Relaxed structures from a DFT study of an adatom of F on free-standing monolayer InSe

They can include metastable forms and reference structures, such as a clean host or a free molecule. Learned potentials proposed many of the starting structures, and made any amorphous part.

A slab (FIn72Se72, charge -1), relaxed in HSE06:
145
Lattice="24.2335 0 0 -12.1167 20.9868 0 0 0 21" pbc="T T F"
Se 4.024 2.322 7.023
Se 8.066 2.332 6.984
Se 12.116 2.334 6.967
Se 16.166 2.332 6.983
Se 20.21 2.323 7.021
Se -2.011 5.811 7.001
Se 2.011 5.811 7.004
Se 6.053 5.819 6.985
Se 10.095 5.829 6.967
Se 14.137 5.829 6.966
Se 18.18 5.82 6.983
Se -4.036 9.323 6.968
Se 0 9.314 6.989
Se 4.037 9.323 6.969
Se 8.08 9.326 6.968
Se 12.117 9.329 6.967
Se 16.154 9.327 6.966
Se -6.06 12.829 6.968
Se -2.02 12.824 6.973
Se 2.021 12.824 6.973
Se 6.061 12.829 6.969
Se 10.104 12.835 6.985
Se 14.13 12.835 6.984
Se -8.088 16.339 7.002
Se -4.049 16.329 6.988
Se 0.001 16.324 6.973
Se 4.051 16.329 6.988
Se 8.09 16.34 7.003
Se 12.117 16.341 7.023
Se -6.078 19.822 7.002
Se -2.024 19.82 6.968
Se 2.024 19.82 6.968
Se 6.079 19.823 7.001
Se 0 2.191 7.259
Se -10.217 19.89 7.258
Se 10.219 19.891 7.259
In 12.117 -0.001 8.216
In 10.093 3.495 8.223
In 14.14 3.495 8.222
In -4.031 6.99 8.232
In 4.032 6.99 8.234
In 8.073 6.993 8.223
In 12.117 6.996 8.218
In 16.16 6.993 8.222
In -6.057 10.494 8.216
In -2.02 10.49 8.228
In 2.021 10.49 8.228
In 6.057 10.494 8.217
In 10.097 10.498 8.223
In 14.136 10.499 8.223
In -8.078 14 8.232
In -4.041 13.991 8.227
In 0.001 13.991 8.224
In 4.043 13.992 8.228
In 8.079 14 8.234
In -2.021 17.491 8.227
In 2.022 17.492 8.228
In -4.047 20.983 8.233
In 4.048 20.983 8.232
In 4.034 0 8.308
In 20.2 0.001 8.307
In -2.018 3.492 8.307
In 2.018 3.492 8.309
In 6.041 3.488 8.255
In 18.192 3.488 8.253
In 0 6.981 8.261
In 12.117 14.011 8.255
In -10.1 17.493 8.308
In -6.069 17.495 8.26
In 6.071 17.496 8.261
In 10.102 17.494 8.309
In 0.001 -0.001 8.946
In 12.117 0 11.014
In 10.095 3.498 11.02
In 14.138 3.498 11.02
In -4.044 7.015 11.029
In 4.044 7.014 11.031
In 8.077 6.994 11.021
In 12.117 6.996 11.016
In 16.157 6.994 11.02
In -6.058 10.493 11.014
In -2.021 10.495 11.026
In 2.022 10.496 11.027
In 6.059 10.493 11.015
In 10.098 10.495 11.021
In 14.135 10.495 11.02
In -8.063 13.977 11.03
In -4.037 13.987 11.026
In 0.001 13.991 11.023
In 4.038 13.988 11.027
In 8.064 13.978 11.031
In -2.015 17.489 11.026
In 2.017 17.49 11.026
In -4.019 20.981 11.03
In 4.02 20.982 11.029
In -2.035 3.539 11.095
In 2.033 3.539 11.097
In 6.041 3.488 11.055
In 18.192 3.488 11.053
In 0 6.998 11.063
In 12.117 14.011 11.054
In -10.065 17.455 11.096
In -6.055 17.487 11.063
In 6.056 17.488 11.063
In 10.068 17.457 11.097
In -8.032 20.975 11.096
In 8.034 20.979 11.095
In 0 0 12.013
Se 4.052 2.338 12.346
Se 8.09 2.331 12.281
Se 12.117 2.332 12.269
Se 16.143 2.332 12.281
Se 20.18 2.34 12.347
Se 6.065 5.84 12.283
Se 10.101 5.831 12.272
Se 14.133 5.831 12.271
Se 18.169 5.84 12.281
Se -2.049 5.899 12.322
Se 2.048 5.899 12.324
Se -4.047 9.346 12.281
Se 4.047 9.346 12.282
Se 8.078 9.327 12.27
Se 12.117 9.324 12.272
Se 16.155 9.327 12.269
Se 0 9.35 12.286
Se -6.045 12.808 12.281
Se -2.015 12.827 12.278
Se 2.016 12.827 12.279
Se 6.046 12.808 12.282
Se 10.091 12.815 12.282
Se 14.143 12.815 12.281
Se -8.029 16.262 12.324
Se -4.018 16.311 12.285
Se 0.001 16.319 12.278
Se 4.019 16.311 12.286
Se 8.032 16.264 12.324
Se 12.118 16.308 12.346
Se -5.981 19.809 12.324
Se -1.998 19.818 12.281
Se 1.999 19.819 12.281
Se 5.984 19.812 12.322
Se -0.002 2.632 12.457
Se -9.836 19.67 12.455
Se 9.837 19.673 12.456
F -12.109 20.983 14.034

A slab (FIn72Se72, charge -1), relaxed in HSE06:
145
Lattice="24.2335 0 0 -12.1167 20.9868 0 0 0 21" pbc="T T F"
Se 8.07 2.334 6.727
Se 12.117 2.333 6.722
Se 16.163 2.334 6.728
Se -2.018 5.818 6.74
Se 2.018 5.818 6.741
Se 6.057 5.822 6.727
Se 10.097 5.829 6.721
Se 14.136 5.829 6.721
Se 18.176 5.822 6.726
Se -4.039 9.325 6.717
Se 0 9.324 6.721
Se 4.038 9.325 6.717
Se 8.079 9.327 6.722
Se 12.116 9.328 6.721
Se 16.154 9.326 6.721
Se -6.061 12.827 6.717
Se -2.021 12.824 6.719
Se 2.02 12.824 6.72
Se 6.06 12.827 6.718
Se 10.102 12.83 6.728
Se 14.13 12.83 6.727
Se -8.087 16.33 6.74
Se -4.042 16.325 6.721
Se 0 16.324 6.72
Se 4.042 16.325 6.723
Se 8.086 16.33 6.742
Se -6.069 19.825 6.741
Se -2.022 19.821 6.717
Se 2.022 19.821 6.718
Se 6.069 19.824 6.741
Se 0 2.225 6.821
Se 4.029 2.326 6.754
Se 20.205 2.325 6.754
Se 12.116 16.335 6.754
Se -10.19 19.873 6.821
Se 10.192 19.875 6.83
In 8.07 -0.001 7.977
In 16.164 -0.002 7.977
In -1.966 3.461 7.981
In 1.966 3.461 7.982
In 6.04 3.487 7.99
In 10.091 3.495 7.974
In 14.142 3.495 7.974
In 18.193 3.487 7.99
In -4.034 6.989 7.976
In 0 6.987 7.984
In 4.034 6.989 7.977
In 8.072 6.992 7.974
In 12.117 6.995 7.973
In 16.161 6.992 7.974
In -6.056 10.495 7.968
In -2.019 10.489 7.971
In 2.019 10.489 7.972
In 6.055 10.495 7.969
In 10.097 10.499 7.974
In 14.136 10.499 7.974
In -8.081 13.999 7.976
In -4.043 13.993 7.971
In -0.001 13.991 7.971
In 4.042 13.993 7.973
In 8.081 14 7.977
In 12.117 14.012 7.99
In -6.066 17.493 7.984
In -2.023 17.49 7.972
In 2.023 17.49 7.973
In 6.065 17.493 7.986
In -10.102 17.553 7.982
In 10.102 17.552 7.984
In -8.136 20.959 7.982
In 0 20.983 7.969
In 8.135 20.959 7.984
In 0.007 0.004 8.652
In 4.03 0.006 10.781
In 20.199 0.007 10.783
In 2.02 3.487 10.781
In 6.049 3.492 10.788
In 10.093 3.496 10.772
In 14.139 3.496 10.773
In 18.184 3.492 10.788
In 22.212 3.488 10.781
In -4.04 7.001 10.772
In 0 6.991 10.782
In 4.04 7.001 10.773
In 8.074 6.993 10.773
In 12.117 6.995 10.771
In 16.159 6.993 10.772
In -6.056 10.494 10.766
In -2.019 10.491 10.771
In 2.018 10.491 10.771
In 6.055 10.494 10.767
In 10.097 10.497 10.773
In 14.136 10.497 10.772
In -8.074 13.987 10.771
In -4.041 13.992 10.771
In -0.001 13.991 10.769
In 4.039 13.992 10.772
In 8.072 13.987 10.773
In 12.116 14.002 10.788
In -6.062 17.491 10.782
In -2.022 17.489 10.771
In 2.02 17.489 10.772
In 6.061 17.491 10.785
In 10.105 17.489 10.783
In 14.127 17.492 10.781
In -4.034 20.984 10.773
In -0.001 20.984 10.767
In 4.033 20.984 10.773
Se 8.083 2.331 12.031
Se 12.116 2.33 12.021
Se 16.15 2.331 12.031
Se -2.034 5.849 12.027
Se 2.033 5.848 12.026
Se 6.06 5.834 12.032
Se 10.098 5.83 12.025
Se 14.135 5.83 12.024
Se 18.173 5.834 12.031
Se -4.042 9.335 12.026
Se -0.001 9.335 12.028
Se 4.041 9.335 12.027
Se 8.076 9.328 12.021
Se 12.117 9.326 12.024
Se 16.156 9.328 12.021
Se -6.053 12.818 12.026
Se -2.019 12.825 12.021
Se 2.017 12.825 12.022
Se 6.052 12.818 12.027
Se 10.094 12.821 12.031
Se 14.139 12.821 12.03
Se -8.069 16.3 12.027
Se -4.033 16.319 12.028
Se -0.001 16.321 12.022
Se 4.031 16.318 12.029
Se 8.067 16.3 12.03
Se -6.035 19.823 12.027
Se -2.012 19.819 12.027
Se 2.01 19.819 12.027
Se 6.033 19.823 12.03
Se 4.041 2.333 12.055
Se 20.192 2.334 12.056
Se 12.117 16.319 12.056
Se -0.001 2.612 12.237
Se -9.855 19.68 12.237
Se 9.856 19.682 12.233
In 0.001 0 12.294
F 0.001 -0.001 14.283

A slab (FIn72Se72, charge +1), relaxed in rev-vdW-DF2:
145
Lattice="24.2958 0 0 -12.1479 21.0408 0 0 0 21" pbc="T T F"
Se -0.001 2.519 6.867
Se -2.078 6.017 6.926
Se 2.077 6.017 6.926
Se 4.154 2.267 7.082
Se 20.14 2.267 7.084
Se 0 9.449 7.105
Se 8.128 2.33 7.216
Se 12.148 2.337 7.234
Se 16.167 2.33 7.217
Se 10.135 5.85 7.22
Se 14.16 5.85 7.22
Se 6.102 5.856 7.172
Se 18.193 5.856 7.172
Se -4.088 9.422 7.161
Se 4.087 9.422 7.161
Se 8.117 9.38 7.225
Se 12.147 9.372 7.25
Se 16.178 9.38 7.225
Se -2.041 12.916 7.204
Se 2.04 12.916 7.204
Se 0 16.393 7.244
Se -2.026 19.873 7.244
Se 2.026 19.873 7.245
Se -6.107 12.913 7.254
Se 6.106 12.913 7.255
Se 10.139 12.895 7.298
Se 14.156 12.895 7.298
Se -4.079 16.396 7.271
Se 4.078 16.396 7.273
Se -6.095 19.874 7.298
Se 6.094 19.874 7.301
Se -8.161 16.438 7.365
Se 8.16 16.438 7.367
Se 12.147 16.417 7.389
Se -10.168 19.939 7.478
Se 10.167 19.939 7.479
In 2.121 3.651 8.074
In 22.174 3.651 8.075
In -0.001 7.062 8.272
In 0 0.361 8.364
In -4.065 7.067 8.4
In 4.064 7.067 8.4
In -2.035 10.559 8.443
In 2.034 10.559 8.443
In 8.114 0.01 8.537
In 12.147 0.005 8.532
In 16.181 0.01 8.539
In 6.096 3.518 8.454
In 10.133 3.518 8.52
In 14.161 3.518 8.521
In 18.199 3.518 8.456
In 8.113 7.031 8.493
In 12.147 7.024 8.524
In 16.182 7.031 8.494
In 10.128 10.532 8.55
In 14.167 10.532 8.55
In -6.096 10.555 8.509
In 6.095 10.555 8.51
In -4.058 14.048 8.539
In 0 14.046 8.51
In 4.057 14.048 8.54
In -2.028 17.543 8.546
In 2.027 17.543 8.547
In 4.099 0.064 8.609
In 20.197 0.064 8.612
In 12.147 14.036 8.624
In -8.114 14.052 8.589
In 8.113 14.052 8.59
In -6.075 17.548 8.61
In 6.074 17.548 8.612
In 10.157 17.547 8.738
In 14.138 17.547 8.737
Se -0.001 1.618 10.774
In 2.209 3.514 10.865
In 22.086 3.515 10.866
In 0 6.971 11.081
In -4.011 6.968 11.214
In 4.01 6.968 11.214
In -2.017 10.498 11.248
In 2.017 10.498 11.248
In 6.067 3.492 11.271
In 10.121 3.508 11.328
In 14.175 3.508 11.328
In 18.228 3.493 11.273
In 8.093 7.005 11.3
In 12.147 7.005 11.332
In 16.202 7.005 11.301
In 6.057 10.486 11.316
In 18.238 10.486 11.316
In -4.039 14.008 11.347
In 0 14.011 11.317
In 4.038 14.008 11.348
In -4.036 21.035 11.343
In 0 21.038 11.34
In 4.035 21.036 11.345
In 10.117 10.497 11.358
In 14.178 10.497 11.358
In 8.079 13.984 11.396
In 12.147 13.985 11.434
In 16.216 13.984 11.395
In -6.06 17.519 11.414
In -2.021 17.526 11.354
In 2.02 17.526 11.355
In 6.059 17.519 11.416
In -8.094 21.037 11.419
In 8.094 21.037 11.421
In 10.128 17.469 11.539
In 14.167 17.468 11.538
Se -1.941 5.688 12.384
Se 1.94 5.687 12.384
Se 3.934 2.404 12.537
Se 20.361 2.404 12.538
Se 6.028 5.832 12.537
Se 18.267 5.833 12.538
Se 0 9.247 12.472
Se -4.006 9.277 12.543
Se 4.005 9.276 12.543
Se 8.067 2.349 12.604
Se 12.147 2.341 12.62
Se 16.227 2.349 12.606
Se 10.108 5.843 12.612
Se 14.187 5.844 12.613
Se 8.075 9.322 12.618
Se 12.148 9.33 12.64
Se 16.22 9.323 12.618
Se -6.039 12.803 12.642
Se -2.009 12.803 12.595
Se 2.008 12.803 12.596
Se 6.039 12.803 12.643
Se -0.001 16.339 12.631
Se -2.02 19.871 12.64
Se 2.019 19.871 12.641
Se 10.105 12.816 12.686
Se 14.19 12.816 12.686
Se -8.052 16.304 12.723
Se -4.025 16.338 12.662
Se 4.024 16.338 12.664
Se 8.051 16.304 12.724
Se -6.048 19.882 12.674
Se 6.048 19.883 12.676
Se 12.148 16.296 12.811
In 12.148 20.987 12.829
Se -9.879 19.723 12.97
Se 9.88 19.723 12.972
F 0.003 1.44 14.133

A slab (FIn72Se72, net moment 1 μB), relaxed in rev-vdW-DF2:
145
Lattice="24.2958 0 0 -12.1479 21.0408 0 0 0 21" pbc="T T F"
Se 4.049 2.338 6.61
Se 8.097 2.342 6.596
Se 12.147 2.339 6.591
Se 16.198 2.341 6.598
Se 20.246 2.339 6.609
Se -2.027 5.846 6.61
Se 2.026 5.846 6.61
Se 6.075 5.842 6.598
Se 10.124 5.846 6.59
Se 14.171 5.845 6.59
Se 18.22 5.843 6.597
Se 0 9.349 6.596
Se -4.049 9.354 6.588
Se 4.049 9.354 6.588
Se 8.098 9.351 6.591
Se 12.147 9.351 6.589
Se 16.196 9.351 6.591
Se -6.072 12.858 6.587
Se -2.024 12.858 6.592
Se 2.025 12.858 6.593
Se 6.071 12.857 6.588
Se 10.126 12.858 6.597
Se 14.169 12.858 6.595
Se -8.1 16.364 6.609
Se -4.051 16.366 6.594
Se 0 16.365 6.592
Se 4.051 16.367 6.596
Se 8.098 16.363 6.608
Se 12.148 16.364 6.608
Se -6.074 19.874 6.609
Se -2.023 19.871 6.587
Se 2.022 19.871 6.588
Se 6.072 19.874 6.608
Se 0 2.342 6.677
Se -10.122 19.871 6.674
Se 10.119 19.87 6.676
In 4.068 0.008 7.91
In 8.109 0.003 7.885
In 12.147 0 7.879
In 16.185 0.002 7.886
In 20.224 0.01 7.91
In 2.042 3.521 7.912
In 6.078 3.509 7.894
In 10.125 3.51 7.882
In 14.169 3.51 7.882
In 18.217 3.51 7.895
In 22.252 3.521 7.912
In -0.001 7.019 7.898
In 4.056 7.023 7.886
In 8.101 7.015 7.883
In 12.148 7.014 7.881
In 16.193 7.015 7.882
In 20.238 7.023 7.886
In -6.074 10.521 7.879
In -2.026 10.521 7.883
In 2.025 10.521 7.884
In 6.073 10.521 7.88
In 10.124 10.517 7.882
In 14.171 10.518 7.882
In -4.05 14.027 7.882
In 0 14.028 7.882
In 4.05 14.027 7.883
In 8.094 14.017 7.885
In 12.148 14.022 7.893
In 16.201 14.016 7.884
In -6.069 17.532 7.896
In -2.025 17.535 7.882
In 2.024 17.535 7.883
In 6.07 17.533 7.896
In 10.121 17.511 7.908
In 14.175 17.513 7.91
In -0.002 0 8.031
In 4.069 0.032 10.711
In 8.114 0.001 10.69
In 12.147 0 10.686
In 16.182 0.001 10.691
In 20.222 0.035 10.711
In 2.064 3.51 10.712
In 6.083 3.512 10.703
In 10.126 3.51 10.689
In 14.169 3.51 10.689
In 18.212 3.513 10.704
In 22.232 3.51 10.713
In -4.057 7.027 10.691
In 0 7.016 10.703
In 4.057 7.027 10.691
In 8.103 7.015 10.689
In 12.148 7.014 10.687
In 16.193 7.016 10.688
In -6.073 10.521 10.685
In -2.025 10.522 10.69
In 2.025 10.522 10.691
In 6.073 10.521 10.687
In 10.124 10.516 10.689
In 14.172 10.517 10.688
In -8.091 14.014 10.689
In -4.049 14.027 10.689
In 0 14.028 10.688
In 4.049 14.027 10.69
In 8.092 14.014 10.69
In 12.149 14.016 10.702
In -6.072 17.533 10.701
In -2.024 17.534 10.689
In 2.023 17.535 10.69
In 6.073 17.534 10.702
In 10.14 17.497 10.709
In 14.154 17.5 10.711
Se 4.068 2.348 12.025
Se 8.108 2.339 11.983
Se 12.148 2.337 11.977
Se 16.188 2.339 11.982
Se 20.227 2.349 12.026
Se 10.126 5.847 11.979
Se 14.17 5.846 11.98
Se -2.04 5.864 11.983
Se 2.04 5.864 11.983
Se 6.079 5.852 11.983
Se 18.216 5.853 11.983
Se 12.148 9.349 11.979
Se -4.052 9.36 11.982
Se 0 9.358 11.983
Se 4.052 9.36 11.983
Se 8.098 9.352 11.977
Se 16.198 9.353 11.976
Se -6.068 12.852 11.981
Se -2.023 12.859 11.978
Se 2.024 12.86 11.978
Se 6.069 12.853 11.982
Se 10.119 12.85 11.982
Se 14.177 12.85 11.982
Se -8.09 16.343 11.98
Se 8.09 16.343 11.982
Se 12.148 16.343 12.024
Se -4.044 16.362 11.982
Se 0 16.364 11.978
Se 4.045 16.363 11.982
Se -6.05 19.876 11.98
Se -2.017 19.87 11.981
Se 2.016 19.871 11.982
Se 6.05 19.876 11.983
Se 0 2.606 12.141
Se -9.894 19.739 12.14
Se 9.891 19.738 12.136
In -0.003 0.001 12.422
F 0 0.001 14.413

A slab (FIn72Se72, charge -1), relaxed in rev-vdW-DF2:
145
Lattice="24.2958 0 0 -12.1479 21.0408 0 0 0 21" pbc="T T F"
Se 4.035 2.329 6.929
Se 8.087 2.339 6.897
Se 12.148 2.34 6.881
Se 16.208 2.339 6.897
Se 20.26 2.33 6.929
Se -2.016 5.828 6.911
Se 2.015 5.828 6.911
Se 6.069 5.834 6.897
Se 10.121 5.844 6.881
Se 14.174 5.844 6.881
Se 18.226 5.834 6.897
Se -4.047 9.348 6.881
Se 0 9.34 6.9
Se 4.047 9.348 6.881
Se 8.1 9.35 6.881
Se 12.148 9.353 6.882
Se 16.195 9.35 6.881
Se -6.076 12.862 6.881
Se -2.026 12.858 6.886
Se 2.025 12.858 6.886
Se 6.075 12.862 6.881
Se 10.13 12.867 6.897
Se 14.165 12.867 6.897
Se -8.109 16.381 6.911
Se -4.059 16.371 6.9
Se -0.001 16.366 6.886
Se 4.059 16.371 6.899
Se 8.108 16.381 6.911
Se 12.147 16.381 6.928
Se -6.094 19.873 6.911
Se -2.029 19.871 6.881
Se 2.028 19.871 6.881
Se 6.093 19.873 6.911
Se -0.001 2.183 7.157
Se -10.258 19.949 7.157
Se 10.257 19.95 7.157
In 12.147 -0.002 8.165
In -2.014 3.496 8.239
In 2.013 3.496 8.238
In 6.055 3.496 8.202
In 10.118 3.504 8.172
In 14.177 3.504 8.172
In 18.24 3.496 8.202
In -4.042 7.008 8.179
In 0 7.001 8.205
In 4.041 7.008 8.179
In 8.094 7.011 8.172
In 12.148 7.014 8.168
In 16.202 7.011 8.173
In -6.073 10.521 8.166
In -2.026 10.517 8.176
In 2.025 10.517 8.176
In 6.072 10.521 8.165
In 10.123 10.526 8.172
In 14.172 10.526 8.173
In -8.1 14.037 8.179
In -4.053 14.028 8.176
In 0 14.027 8.173
In 4.052 14.028 8.176
In 8.099 14.037 8.179
In 12.148 14.048 8.202
In -10.128 17.549 8.238
In -6.086 17.54 8.205
In -2.027 17.537 8.176
In 2.026 17.537 8.176
In 6.085 17.54 8.205
In 10.127 17.549 8.238
In -8.115 21.036 8.239
In -4.059 21.037 8.179
In 4.058 21.037 8.179
In 8.113 21.037 8.239
In 0 0 8.941
In 12.147 -0.001 10.97
In -2.04 3.541 11.036
In 2.038 3.54 11.036
In 6.054 3.496 11.009
In 10.12 3.506 10.978
In 14.175 3.507 10.978
In 18.241 3.496 11.009
In -4.053 7.031 10.984
In 0 7.013 11.015
In 4.053 7.031 10.984
In 8.096 7.011 10.978
In 12.148 7.014 10.974
In 16.199 7.011 10.978
In -6.074 10.521 10.971
In -2.027 10.522 10.983
In 2.026 10.522 10.982
In 6.073 10.521 10.97
In 10.124 10.523 10.978
In 14.171 10.523 10.978
In -8.086 14.015 10.984
In -4.049 14.024 10.982
In 0 14.027 10.979
In 4.048 14.024 10.982
In 8.085 14.015 10.983
In 12.148 14.05 11.009
In -10.102 17.504 11.035
In -6.075 17.534 11.015
In -2.022 17.535 10.982
In 2.021 17.535 10.982
In 6.074 17.534 11.014
In 10.1 17.504 11.036
In -8.063 21.036 11.036
In -4.033 21.036 10.984
In 4.032 21.036 10.983
In 8.061 21.036 11.036
In -0.001 -0.001 12.075
Se 4.057 2.342 12.334
Se 8.108 2.337 12.273
Se 12.147 2.338 12.261
Se 16.187 2.337 12.273
Se 20.238 2.342 12.334
Se 10.126 5.846 12.265
Se 14.17 5.846 12.265
Se -2.053 5.905 12.307
Se 2.052 5.905 12.307
Se 6.078 5.854 12.273
Se 18.218 5.854 12.273
Se 12.148 9.348 12.265
Se -4.058 9.368 12.272
Se 0 9.371 12.276
Se 4.057 9.368 12.272
Se 8.098 9.352 12.261
Se 16.197 9.352 12.262
Se -6.064 12.843 12.272
Se 6.063 12.843 12.272
Se -2.022 12.86 12.27
Se 2.021 12.86 12.27
Se 10.117 12.85 12.273
Se 14.178 12.85 12.273
Se -8.061 16.311 12.307
Se 8.06 16.311 12.307
Se -4.033 16.355 12.276
Se 0 16.362 12.27
Se 4.032 16.355 12.275
Se 12.147 16.356 12.334
Se -6.009 19.866 12.307
Se -2.006 19.87 12.272
Se 2.006 19.87 12.272
Se 6.007 19.865 12.307
Se 0 2.645 12.454
Se -9.858 19.718 12.454
Se 9.855 19.717 12.454
F -0.001 0 14.119
